Relaxed crystal structures

Cs2NaLuF6 (Fm-3m), relaxed in r2SCAN0:
{"group": "Fm-3m", "cell": {"a": 8.941}, "sites": [["Cs", "8c", 0.25, 0.25, 0.25], ["Na", "4a", 0, 0, 0], ["Lu", "4b", 0.5, 0.5, 0.5], ["F", "24e", 0.2616, 0, 0]]}

HeCs2SiF6 (Immm), relaxed in r2SCAN0:
{"group": "Immm", "cell": {"a": 6.483, "b": 6.187, "c": 9.679}, "sites": [["Si", "2a", 0, 0, 0], ["He", "2b", 0, 0.5, 0.5], ["Cs", "4j", 0.5, 0, 0.2783], ["F", "4i", 0, 0, 0.1752], ["F", "8n", 0.1822, 0.1937, 0]]}
